Relaxed structures: Fm-3m Pt(110) on Pnma Bi2S3(100)

4 cells of Pt(110) on 1 of Bi2S3(100), with [001] along [010]; the film is strained by +1.3% and −0.3% in the plane and −0.4% along its normal. The learned potential PET-MAD placed the film on the substrate, for up to three pairs of terminations. DFT then relaxed up to 6 Å on each side of the interface, with the rest of the substrate held and the rest of the film rigid, and the same atoms of each slab alone.

The interface (Bi16Pt36S24), relaxed in r2SCAN+rVV10:
76
Lattice="3.9862 0 0 0 11.1017 0 0 0 48" pbc="T T F"
S 0.989 2.112 6.759
Bi 2.981 0.486 7.518
S 2.98 5.05 7.717
S 0.99 9.658 8.738
Bi 0.987 3.841 8.931
Bi 2.984 7.551 9.506
S 2.982 1.465 9.862
S 0.989 6.193 10.687
Bi 0.99 10.809 11.092
S 2.984 9.006 11.737
S 0.997 3.408 12.551
Bi 2.99 5.189 13.164
S 2.99 0.631 13.601
S 0.997 6.979 14.433
Bi 0.997 1.936 14.824
Bi 2.99 9.166 15.155
S 2.99 4.123 15.546
S 0.997 10.471 16.378
Bi 0.997 5.913 16.815
S 2.99 7.694 17.428
S 0.997 2.143 18.241
Bi 2.99 0.362 18.854
S 2.99 4.92 19.291
S 0.997 9.674 20.122
Bi 0.997 3.615 20.514
Bi 2.99 7.487 20.845
S 2.99 1.428 21.236
S 0.997 6.182 22.068
Bi 0.997 10.739 22.504
S 2.99 8.958 23.117
S 1.718 3.223 23.855
Bi 3.829 4.897 24.53
S 0.71 10.963 25.407
S 0.783 7.208 26.047
Bi 2.75 9.006 26.089
Bi 1.885 1.923 26.643
S 0.045 3.897 26.927
S 0.059 1.045 28.497
Bi 2.138 5.753 28.834
S 2.97 8.989 29.316
Pt 0.414 10.547 30.096
Pt 0.297 7.374 30.214
Pt 0.158 4.699 30.414
Pt 0.162 2.09 30.476
Pt 2.152 8.981 31.527
Pt 2.181 0.651 31.727
Pt 2.157 3.424 31.774
Pt 2.158 6.197 31.768
Pt 0.174 10.358 33.009
Pt 0.161 2.027 33.132
Pt 0.17 7.599 33.076
Pt 0.159 4.815 33.169
Pt 2.173 8.983 34.367
Pt 2.155 0.624 34.494
Pt 2.168 3.408 34.503
Pt 2.156 6.212 34.496
Pt 0.171 2.031 35.862
Pt 0.171 4.807 35.862
Pt 0.171 7.582 35.862
Pt 0.171 10.357 35.862
Pt 2.165 0.643 37.217
Pt 2.165 3.418 37.217
Pt 2.165 6.194 37.217
Pt 2.165 8.969 37.217
Pt 0.173 2.03 38.586
Pt 0.173 4.806 38.586
Pt 0.173 7.581 38.586
Pt 0.173 10.356 38.586
Pt 2.17 0.64 40.092
Pt 2.17 3.415 40.092
Pt 2.17 6.191 40.092
Pt 2.17 8.966 40.092
Pt 0.179 2.026 41.243
Pt 0.179 4.801 41.243
Pt 0.179 7.577 41.243
Pt 0.179 10.352 41.243

The strained slab of Fm-3m Pt(110) alone (Pt36), relaxed in r2SCAN+rVV10:
36
Lattice="3.9862 0 0 0 11.1017 0 0 0 24" pbc="T T F"
Pt 0.235 2.031 6.646
Pt 0.235 4.807 6.646
Pt 0.235 7.582 6.646
Pt 0.235 10.358 6.646
Pt 2.227 0.644 7.791
Pt 2.227 3.419 7.791
Pt 2.227 6.195 7.791
Pt 2.227 8.97 7.791
Pt 0.231 2.032 9.295
Pt 0.231 4.807 9.295
Pt 0.231 7.583 9.295
Pt 0.231 10.358 9.295
Pt 2.224 0.645 10.628
Pt 2.224 3.42 10.628
Pt 2.224 6.195 10.628
Pt 2.224 8.971 10.628
Pt 0.23 2.033 12.01
Pt 0.23 4.808 12.01
Pt 0.23 7.584 12.01
Pt 0.23 10.359 12.01
Pt 2.224 0.644 13.365
Pt 2.224 3.42 13.365
Pt 2.224 6.195 13.365
Pt 2.224 8.971 13.365
Pt 0.232 2.032 14.733
Pt 0.232 4.807 14.733
Pt 0.232 7.583 14.733
Pt 0.232 10.358 14.733
Pt 2.229 0.641 16.24
Pt 2.229 3.417 16.24
Pt 2.229 6.192 16.24
Pt 2.229 8.968 16.24
Pt 0.238 2.027 17.39
Pt 0.238 4.803 17.39
Pt 0.238 7.578 17.39
Pt 0.238 10.354 17.39
